Relaxed structures from a DFT study of the asymmetric 90.0° tilt grain boundary about [110], (-1 1 0)/(0 0 -1) in CsCl-type NiAl

They can include metastable forms and reference structures, such as a clean host or a free molecule. Learned potentials proposed many of the starting structures, and made any amorphous part.

A form of the boundary (165 Al and 165 Ni atoms), relaxed in r2SCAN:
330
Lattice="4.05 0 -0.0011 0 20.1481 -0.0031 -0.0082 -5.4643 48.2413" pbc="T T T"
Al 2.025 0 0
Ni 0 1.449 -0.001
Al 2.025 2.898 0.011
Ni 0 4.345 0.01
Al 2.025 5.783 0.005
Ni 0 7.218 0.01
Al 2.025 8.646 -0.002
Ni 0 10.074 0
Al 2.012 11.495 0.002
Al 2.012 14.357 -0.006
Ni 4.037 18.691 0
Al 4.049 -0.005 2.011
Ni 2.024 1.444 2.009
Al 4.049 2.893 2.02
Ni 2.024 4.352 2.017
Al 4.049 5.787 2.03
Ni 2.024 7.219 2.034
Al 4.049 8.644 2.035
Ni 2.024 10.068 2.033
Al 4.049 11.508 2.032
Ni 2.024 12.942 2.021
Al 4.048 14.372 2.021
Ni 2.024 15.808 2.005
Al 4.049 17.245 2.004
Ni 2.024 18.686 1.997
Al 2.022 -0.022 4.006
Ni 4.047 1.434 4.028
Al 2.022 2.898 4.013
Ni 4.048 4.362 4.026
Al 2.022 11.511 4.046
Al 2.022 14.382 4.05
Ni 4.047 15.824 4.034
Al 2.022 17.246 4.035
Ni 4.048 18.664 4.005
Al 2.022 5.783 4.067
Ni 4.047 7.216 4.075
Al 2.022 8.645 4.085
Ni 4.047 10.059 4.058
Ni 4.047 12.955 4.059
Al 4.045 -0.036 5.983
Ni 2.02 1.434 6.005
Al 4.045 2.899 5.99
Al 4.045 11.511 6.048
Ni 2.02 4.318 6.066
Al 4.045 5.76 6.097
Ni 2.02 7.211 6.13
Al 4.045 8.666 6.119
Ni 2.02 10.116 6.102
Ni 2.02 12.925 6.097
Al 4.045 14.387 6.053
Ni 2.02 15.818 6.089
Al 4.045 17.255 6.068
Ni 2.021 18.687 6.054
Ni 4.044 1.431 7.899
Al 2.019 0.064 8.023
Ni 4.045 12.918 8.021
Al 2.019 2.788 8.055
Ni 4.044 4.194 8.087
Al 2.019 5.696 8.109
Ni 4.043 7.2 8.126
Al 2.019 8.738 8.099
Ni 4.044 10.237 8.129
Al 2.019 14.319 8.097
Ni 4.043 15.773 8.086
Al 2.019 17.278 8.091
Ni 4.043 18.776 8.058
Al 2.019 11.579 8.262
Ni 2.018 7.278 9.947
Ni 2.019 18.904 9.926
Ni 2.018 4.055 10.021
Al 4.044 8.783 10.024
Ni 2.018 15.71 9.956
Al 4.044 0.047 10.058
Al 4.043 2.722 10.092
Al 4.043 5.573 10.071
Al 4.042 14.371 10.084
Al 4.043 17.292 10.085
Ni 2.018 10.168 10.318
Al 4.043 11.584 10.33
Ni 2.018 1.354 10.923
Ni 2.016 13.149 10.938
Ni 2.017 17.349 11.625
Ni 4.04 7.215 11.657
Ni 2.017 5.723 11.769
Al 2.015 8.234 12.241
Ni 4.039 9.702 12.312
Al 2.016 -0.627 12.469
Al 2.017 3.331 12.461
Al 2.017 15.202 12.457
Al 4.042 1.335 12.561
Al 2.015 11.242 12.55
Al 4.041 13.262 12.597
Al 4.042 5.199 12.83
Al 4.042 17.392 12.764
Ni 2.016 1.313 13.989
Ni 2.016 13.332 14
Ni 4.041 -0.67 14.076
Ni 4.042 3.239 14.123
Ni 4.035 7.414 14.056
Ni 4.039 11.387 14.143
Ni 4.042 15.307 14.073
Ni 2.017 17.392 14.114
Ni 2.017 5.268 14.198
Ni 2.01 9.46 14.199
Al 2.016 -0.712 15.467
Al 4.041 1.277 15.503
Al 2.016 3.275 15.511
Al 4.041 5.346 15.537
Al 2.012 7.36 15.451
Al 4.036 9.37 15.483
Al 2.014 11.418 15.542
Al 4.041 13.364 15.509
Al 2.016 15.36 15.469
Al 4.041 17.397 15.507
Ni 4.041 -0.719 16.913
Ni 2.016 1.277 16.941
Ni 4.041 3.288 16.929
Ni 2.015 5.33 16.917
Ni 4.038 7.363 16.909
Ni 2.012 9.365 16.936
Ni 4.041 15.376 16.917
Ni 2.016 17.399 16.881
Ni 4.038 11.374 16.959
Ni 2.015 13.403 16.963
Al 2.016 -0.737 18.362
Al 4.04 1.284 18.376
Al 2.016 3.307 18.37
Al 4.04 5.328 18.365
Al 2.013 7.341 18.358
Al 4.038 9.353 18.375
Al 2.013 11.376 18.39
Al 4.04 13.388 18.39
Al 2.015 15.41 18.373
Al 4.04 17.408 18.358
Ni 4.04 -0.729 19.797
Ni 2.016 1.288 19.813
Ni 4.041 3.306 19.797
Ni 2.015 5.329 19.794
Ni 4.038 7.34 19.804
Ni 2.013 9.348 19.802
Ni 4.038 11.368 19.807
Ni 2.014 13.393 19.827
Ni 4.039 15.403 19.809
Ni 2.015 17.41 19.81
Al 2.015 -0.724 21.243
Al 4.04 1.291 21.242
Al 2.015 3.312 21.238
Al 4.04 5.325 21.238
Al 2.014 7.339 21.243
Al 4.038 9.351 21.247
Al 2.014 11.364 21.249
Al 4.04 17.413 21.245
Al 4.039 13.384 21.254
Al 2.014 15.402 21.252
Ni 4.04 -0.722 22.686
Ni 2.015 1.297 22.684
Ni 4.04 3.31 22.68
Ni 2.015 5.324 22.685
Ni 4.039 7.338 22.694
Ni 2.013 9.353 22.694
Ni 4.039 11.366 22.691
Ni 2.014 13.38 22.692
Ni 4.039 15.399 22.693
Ni 2.015 17.413 22.7
Al 2.015 -0.716 24.117
Al 4.04 1.296 24.116
Al 2.015 3.31 24.116
Al 4.04 5.322 24.117
Al 2.014 7.338 24.12
Al 4.039 9.354 24.123
Al 2.014 11.366 24.125
Al 4.039 13.381 24.124
Al 2.014 15.393 24.123
Al 4.039 17.412 24.116
Ni 2.014 -2.737 25.54
Ni 4.039 -0.723 25.546
Ni 2.015 1.296 25.548
Ni 4.04 3.311 25.549
Ni 2.015 5.324 25.546
Ni 4.04 7.338 25.546
Ni 2.013 9.353 25.555
Ni 4.039 11.367 25.56
Ni 2.013 13.38 25.556
Ni 4.039 15.398 25.553
Al 4.039 -2.737 26.994
Al 2.014 -0.726 26.988
Al 4.04 1.293 26.986
Al 2.015 3.312 26.991
Al 4.04 5.325 26.993
Al 2.015 7.338 26.997
Al 4.039 9.351 27.001
Al 2.013 11.365 27.003
Al 4.038 13.385 26.997
Al 2.014 15.401 26.997
Ni 2.013 -2.734 28.43
Ni 4.039 -0.727 28.431
Ni 2.014 1.284 28.414
Ni 4.04 3.308 28.433
Ni 2.015 5.328 28.439
Ni 4.04 7.336 28.436
Ni 2.014 9.347 28.446
Ni 4.038 11.37 28.442
Ni 2.013 13.388 28.428
Ni 4.038 15.405 28.442
Al 4.039 1.288 29.849
Al 4.038 -2.731 29.881
Al 2.013 -0.734 29.867
Al 2.015 3.301 29.85
Al 4.041 5.323 29.865
Al 2.015 7.336 29.882
Al 4.039 9.348 29.875
Al 2.013 11.369 29.871
Al 4.038 13.392 29.863
Al 2.013 15.414 29.878
Ni 4.037 -0.699 31.322
Ni 2.013 1.273 31.277
Ni 4.041 3.303 31.281
Ni 2.017 5.312 31.305
Ni 4.041 7.314 31.331
Ni 2.014 9.346 31.323
Ni 4.037 11.388 31.31
Ni 2.013 13.4 31.3
Ni 4.038 15.395 31.326
Ni 2.013 -2.723 31.359
Al 4.038 -2.721 32.732
Al 4.038 1.312 32.73
Al 2.015 3.259 32.698
Al 4.038 9.33 32.703
Al 2.012 11.401 32.729
Al 4.038 13.4 32.737
Al 2.012 -0.683 32.771
Al 4.043 5.307 32.756
Al 2.017 7.316 32.79
Al 2.013 15.388 32.774
Ni 2.019 5.216 34.041
Ni 2.011 9.408 34.042
Ni 2.012 -2.716 34.126
Ni 4.039 3.289 34.097
Ni 4.036 11.438 34.116
Ni 4.037 -0.63 34.166
Ni 2.012 1.344 34.241
Ni -0.006 7.262 34.184
Ni 4.038 15.347 34.163
Ni 2.012 13.363 34.252
Al 4.036 9.478 35.409
Al 4.037 -2.716 35.475
Al 4.038 1.415 35.642
Al 2.013 3.435 35.69
Al 4.037 13.342 35.678
Al 2.011 -0.526 35.784
Al 2.012 11.345 35.78
Al 2.012 15.304 35.772
Ni 4.039 4.975 35.927
Al 2.014 6.443 35.999
Ni 2.011 8.953 36.471
Ni 2.012 -2.673 36.616
Ni 4.038 7.461 36.582
Ni 2.012 1.528 37.303
Ni 2.01 13.323 37.317
Al 4.036 3.093 37.91
Ni 2.01 4.508 37.922
Al 4.036 11.955 38.148
Al 4.035 -2.615 38.154
Al 4.036 0.306 38.155
Al 4.035 5.893 38.215
Al 4.036 9.104 38.169
Ni 2.011 10.621 38.219
Al 4.035 14.63 38.182
Ni 2.01 -4.228 38.314
Ni 2.011 -1.034 38.284
Ni 2.011 7.398 38.293
Al 2.009 3.098 39.979
Al 2.01 -2.602 40.15
Al 2.009 0.358 40.144
Ni 4.034 4.439 40.111
Al 2.009 5.938 40.142
Ni 4.035 7.476 40.113
Al 2.01 8.981 40.132
Ni 4.035 -4.1 40.182
Ni 4.035 -1.096 40.153
Ni 4.034 1.759 40.218
Ni 4.035 10.482 40.152
Al 2.01 11.888 40.186
Al 2.01 14.613 40.218
Ni 4.035 13.245 40.34
Ni 2.009 1.751 42.143
Ni 2.008 4.56 42.139
Al 4.034 6.011 42.12
Ni 2.008 7.465 42.11
Al 4.033 8.917 42.142
Ni 2.008 -4.011 42.187
Al 4.033 -2.579 42.171
Ni 2.008 -1.141 42.152
Al 4.033 0.289 42.186
Al 4.033 3.166 42.191
Ni 2.009 10.358 42.174
Al 4.033 11.778 42.249
Ni 2.008 13.242 42.236
Al 4.033 14.712 42.256
Ni 4.031 -3.988 44.234
Al 2.006 -2.569 44.205
Ni 4.032 -1.147 44.205
Al 2.007 0.295 44.191
Ni 4.032 1.721 44.18
Al 2.007 3.165 44.195
Ni 4.032 4.617 44.181
Al 2.007 6.032 44.156
Ni 4.032 7.46 44.165
Al 2.006 8.893 44.174
Ni 4.031 10.314 44.214
Al 2.006 11.778 44.228
Ni 4.032 13.242 44.212
Al 2.006 14.699 44.234
Ni 2.005 -4.01 46.244
Al 4.03 -2.568 46.236
Ni 2.005 -1.132 46.235
Al 4.03 0.305 46.219
Ni 2.005 1.734 46.219
Al 4.03 3.169 46.207
Ni 2.005 4.608 46.207
Al 4.03 6.032 46.204
Ni 2.005 7.457 46.206
Al 4.03 8.89 46.209
Ni 2.005 10.325 46.223
Al 4.03 11.783 46.22
Ni 2.005 13.233 46.232
Al 4.03 14.681 46.229
Ni 4.028 7.458 48.23
Ni 4.029 10.331 48.231
Al 2.004 11.778 48.229

A form of the boundary (175 Al and 175 Ni atoms), relaxed in r2SCAN:
350
Lattice="4.05 0 -0.0023 0 20.1481 -0.0012 -0.0079 0.5658 51.0272" pbc="T T T"
Ni 0 0 0
Al 1.996 1.439 -0.006
Ni 4.02 2.878 -0.001
Ni 4.02 5.756 -0.006
Al 1.995 7.191 -0.005
Ni 4.021 8.632 -0.008
Al 2.025 10.074 0
Ni 0 11.513 0.008
Al 2.025 12.954 0.005
Ni 0.001 14.389 0.006
Al 2.025 15.826 0.007
Ni 0.001 17.268 0.001
Al 2.025 18.707 0.006
Al 4.047 1.44 2.019
Ni 2.022 2.882 2.011
Al 4.047 4.318 2.013
Ni 2.022 5.754 2.013
Al 4.047 7.196 2.018
Ni 2.023 8.631 2.014
Al 4.048 10.074 2.022
Ni 2.023 11.522 2.021
Al 4.047 12.958 2.027
Ni 2.022 14.39 2.035
Al 4.047 15.823 2.027
Ni 2.022 17.257 2.023
Al 4.047 18.706 2.024
Ni 2.022 20.152 2.011
Al 2.02 1.441 4.037
Ni 4.045 2.891 4.031
Al 2.02 4.316 4.046
Ni 4.046 5.742 4.031
Al 2.02 7.192 4.037
Ni 4.046 8.629 4.043
Al 2.02 10.076 4.026
Ni 4.045 11.532 4.036
Ni 4.045 17.249 4.039
Al 2.02 18.706 4.025
Ni 4.045 20.153 4.042
Al 2.02 12.953 4.065
Ni 4.045 14.39 4.067
Al 2.02 15.827 4.065
Al 4.042 1.438 6.03
Al 4.042 7.193 6.031
Al 4.042 10.084 6.023
Al 4.042 18.697 6.023
Ni 2.017 2.872 6.077
Al 4.042 4.316 6.074
Ni 2.017 5.761 6.076
Ni 2.016 8.657 6.062
Ni 2.017 11.481 6.069
Al 4.043 12.932 6.094
Ni 2.018 14.389 6.102
Al 4.042 15.848 6.095
Ni 2.018 17.299 6.068
Ni 2.016 20.123 6.064
Ni 4.039 8.67 7.986
Ni 4.039 20.11 7.986
Al 2.014 1.356 8.065
Ni 4.038 2.803 8.069
Al 2.013 4.316 8.083
Ni 4.038 5.828 8.07
Al 2.014 7.274 8.066
Ni 4.04 11.371 8.11
Al 2.015 12.868 8.076
Ni 4.039 14.39 8.1
Al 2.014 15.911 8.075
Ni 4.038 17.407 8.108
Al 2.014 10.011 8.18
Al 2.014 18.768 8.183
Ni 2.011 2.723 9.93
Ni 2.012 5.906 9.932
Ni 2.012 14.39 9.943
Al 4.037 12.832 10.001
Al 4.039 15.947 10
Al 4.036 1.399 10.068
Al 4.036 4.315 10.071
Al 4.038 7.231 10.067
Ni 2.012 11.362 10.214
Ni 2.013 17.415 10.217
Al 4.037 9.994 10.266
Al 4.038 18.783 10.265
Ni 2.011 0.161 10.899
Ni 2.011 8.465 10.901
Ni 2.01 4.313 11.612
Ni 4.037 14.389 11.695
Al 2.012 13.091 11.995
Al 2.012 15.686 11.997
Ni 4.036 11.832 12.229
Ni 4.035 16.946 12.229
Al 2.01 2.164 12.449
Al 2.009 6.461 12.45
Al 2.011 10.363 12.524
Al 2.009 18.412 12.526
Al 4.034 0.228 12.575
Al 4.035 8.398 12.574
Al 4.035 4.313 12.751
Ni 2.009 0.285 13.99
Ni 2.01 8.341 13.99
Ni 4.027 14.388 14.014
Ni 4.034 2.239 14.064
Ni 2.009 4.312 14.1
Ni 4.034 6.386 14.066
Ni 4.034 10.286 14.124
Ni 2.004 12.254 14.138
Ni 2.002 16.521 14.14
Ni 4.033 18.488 14.126
Al 4.03 12.373 15.398
Al 2.004 14.386 15.369
Al 4.028 16.401 15.399
Al 4.033 0.291 15.492
Al 2.009 2.285 15.461
Al 4.034 4.312 15.495
Al 2.009 6.34 15.46
Al 4.034 8.335 15.491
Al 2.009 10.3 15.494
Al 2.007 18.474 15.496
Ni 4.029 14.386 16.831
Ni 2.008 0.309 16.934
Ni 4.034 2.289 16.902
Ni 2.009 4.312 16.872
Ni 4.034 6.336 16.902
Ni 2.008 8.316 16.932
Ni 4.034 10.354 16.904
Ni 2.005 12.368 16.861
Ni 2.004 16.405 16.862
Ni 4.031 18.42 16.905
Al 2.008 2.311 18.35
Al 4.033 4.312 18.341
Al 2.008 6.313 18.348
Al 2.008 10.358 18.335
Al 4.031 12.381 18.301
Al 2.005 14.386 18.288
Al 4.03 16.391 18.301
Al 2.006 18.415 18.336
Al 4.032 0.286 18.354
Al 4.033 8.34 18.352
Ni 4.032 10.367 19.748
Ni 2.006 12.383 19.738
Ni 4.03 14.386 19.734
Ni 2.005 16.388 19.736
Ni 4.031 18.405 19.748
Ni 2.007 0.284 19.784
Ni 4.032 2.301 19.777
Ni 2.008 4.313 19.784
Ni 4.034 6.324 19.772
Ni 2.008 8.34 19.781
Al 4.032 0.275 21.21
Al 2.007 2.298 21.216
Al 4.033 4.313 21.216
Al 2.008 6.327 21.215
Al 4.033 8.348 21.209
Al 2.007 10.368 21.198
Al 4.031 12.378 21.189
Al 2.006 14.386 21.19
Al 4.03 16.392 21.19
Al 2.006 18.402 21.199
Ni 2.007 0.273 22.644
Ni 2.007 8.35 22.646
Ni 4.032 10.364 22.639
Ni 2.006 12.376 22.645
Ni 4.031 14.385 22.641
Ni 2.005 16.394 22.648
Ni 4.031 18.406 22.638
Ni 4.032 2.295 22.652
Ni 2.008 4.313 22.664
Ni 4.033 6.329 22.652
Al 4.032 0.276 24.078
Al 2.007 2.292 24.08
Al 4.033 4.313 24.083
Al 2.008 6.333 24.081
Al 4.032 8.346 24.078
Al 2.007 10.36 24.075
Al 4.031 12.371 24.073
Al 2.006 14.383 24.076
Al 4.031 16.398 24.073
Al 2.006 18.411 24.076
Ni 2.007 0.281 25.514
Ni 4.032 2.296 25.511
Ni 2.008 4.312 25.51
Ni 4.032 6.329 25.517
Ni 2.007 8.345 25.512
Ni 4.032 10.356 25.511
Ni 2.006 12.366 25.515
Ni 4.031 14.382 25.508
Ni 2.005 16.399 25.517
Ni 4.031 18.415 25.514
Al 4.031 12.365 26.947
Al 2.005 14.378 26.947
Al 4.03 16.398 26.942
Al 2.006 18.419 26.948
Al 4.031 20.435 26.947
Al 2.007 2.3 26.951
Al 4.033 4.313 26.952
Al 2.007 6.328 26.951
Al 4.032 8.34 26.952
Al 2.006 10.351 26.953
Ni 4.032 2.305 28.387
Ni 2.008 4.317 28.379
Ni 4.032 6.326 28.384
Ni 2.007 8.335 28.383
Ni 4.032 10.347 28.386
Ni 2.006 12.361 28.381
Ni 4.03 14.382 28.373
Ni 2.005 16.398 28.364
Ni 4.031 18.416 28.373
Ni 2.006 20.438 28.383
Al 2.007 2.309 29.829
Al 4.033 4.319 29.835
Al 2.008 6.325 29.838
Al 4.032 8.333 29.836
Al 2.006 10.343 29.83
Al 4.03 12.363 29.816
Al 2.005 14.384 29.812
Al 4.03 16.398 29.809
Al 2.006 18.413 29.811
Al 4.031 20.436 29.815
Ni 2.005 12.371 31.247
Ni 2.005 16.398 31.244
Ni 4.031 18.41 31.247
Ni 2.006 20.427 31.244
Ni 4.032 2.306 31.277
Ni 2.008 4.323 31.292
Ni 4.033 6.325 31.29
Ni 2.007 8.328 31.29
Ni 4.031 10.344 31.277
Ni 4.029 14.387 31.253
Al 2.007 2.296 32.691
Al 4.033 4.32 32.724
Al 2.008 6.325 32.74
Al 4.032 8.33 32.724
Al 2.005 10.353 32.692
Al 4.03 12.371 32.673
Al 2.005 14.398 32.679
Al 4.03 16.399 32.684
Al 2.005 18.4 32.678
Al 4.031 20.425 32.671
Ni 4.032 2.291 34.12
Ni 4.03 10.357 34.121
Ni 2.005 12.395 34.095
Ni 4.03 14.375 34.123
Ni 4.03 18.422 34.123
Ni 2.005 20.402 34.093
Ni 2.009 4.306 34.166
Ni 4.034 6.325 34.194
Ni 2.008 8.343 34.166
Ni 2.004 16.399 34.155
Al 2.006 2.237 35.531
Al 2.004 10.411 35.533
Al 4.029 12.376 35.534
Al 4.029 16.399 35.53
Al 4.03 20.42 35.533
Al 4.035 4.31 35.626
Al 4.033 8.338 35.627
Al 2.004 14.371 35.567
Al 2.004 18.426 35.566
Al 2.01 6.325 35.659
Ni 4.031 2.223 36.899
Ni 2.011 4.19 36.887
Ni 2.009 8.457 36.889
Ni 4.029 10.425 36.901
Ni 2.004 16.399 36.927
Ni 4.036 6.323 37.011
Ni 2.003 12.37 37.037
Ni 4.029 14.325 36.959
Ni 4.029 18.472 36.96
Ni 2.004 20.426 37.037
Al 4.028 16.398 38.274
Al 2.004 2.299 38.501
Al 2.003 10.348 38.503
Al 4.028 12.313 38.45
Al 4.029 20.483 38.45
Al 2.004 14.25 38.577
Al 2.003 18.547 38.578
Ni 4.028 3.765 38.796
Ni 4.027 8.879 38.796
Al 2.001 5.025 39.03
Al 2.001 7.62 39.032
Ni 4.026 6.322 39.33
Ni 2.003 16.398 39.415
Ni 2.002 12.246 40.127
Ni 2.002 20.55 40.128
Al 4.025 1.928 40.76
Ni 2 3.296 40.81
Ni 2.001 9.349 40.813
Al 4.027 10.717 40.759
Al 4.024 4.764 41.025
Al 4.026 7.879 41.024
Al 4.025 13.48 40.958
Al 4.027 16.396 40.954
Al 4.028 19.312 40.957
Ni 2.001 6.321 41.084
Ni 2.001 14.805 41.095
Ni 2.002 17.988 41.097
Al 1.999 1.943 42.844
Al 1.999 10.7 42.847
Ni 4.025 3.304 42.917
Ni 4.024 6.321 42.925
Ni 4.023 9.34 42.915
Al 2 16.395 42.945
Ni 4.024 0.601 43.039
Al 1.999 4.8 42.952
Al 1.998 7.843 42.952
Ni 4.024 12.041 43.039
Al 2 13.437 42.961
Ni 4.025 14.883 42.955
Ni 4.026 17.908 42.956
Al 1.999 19.355 42.962
Al 4.021 4.863 44.93
Ni 1.995 6.322 44.925
Al 4.021 7.779 44.93
Ni 1.997 0.588 44.963
Al 4.021 2.014 45.002
Ni 1.995 3.411 44.959
Ni 1.996 9.23 44.958
Al 4.021 10.627 45.002
Ni 1.997 12.054 44.965
Al 4.021 13.518 44.994
Ni 1.996 14.95 44.951
Al 4.021 16.395 44.951
Ni 1.997 17.839 44.951
Al 4.021 19.273 44.995
Ni 4.018 0.558 46.983
Al 1.993 2.005 47.003
Ni 4.018 3.462 46.986
Al 1.993 4.884 46.962
Ni 4.018 6.321 46.958
Al 1.993 7.758 46.962
Ni 4.018 9.179 46.989
Al 1.993 10.635 47.001
Ni 4.017 12.082 46.982
Al 1.993 13.519 46.99
Ni 4.017 14.969 46.994
Al 1.993 16.395 46.982
Ni 4.018 17.819 46.994
Al 1.993 19.27 46.99
Ni 1.991 0.559 49.016
Al 4.016 2.005 49.001
Ni 1.991 3.454 49.004
Al 4.016 4.888 48.998
Ni 1.991 6.321 48.992
Al 4.016 7.753 48.998
Ni 1.99 9.189 49.006
Al 4.015 10.637 49.003
Ni 1.99 12.08 49.014
Al 4.016 13.515 49.007
Ni 1.991 14.957 49.014
Al 4.016 16.393 49.012
Ni 1.991 17.829 49.017
Al 4.016 19.271 49.006
Al 1.988 4.885 51.02
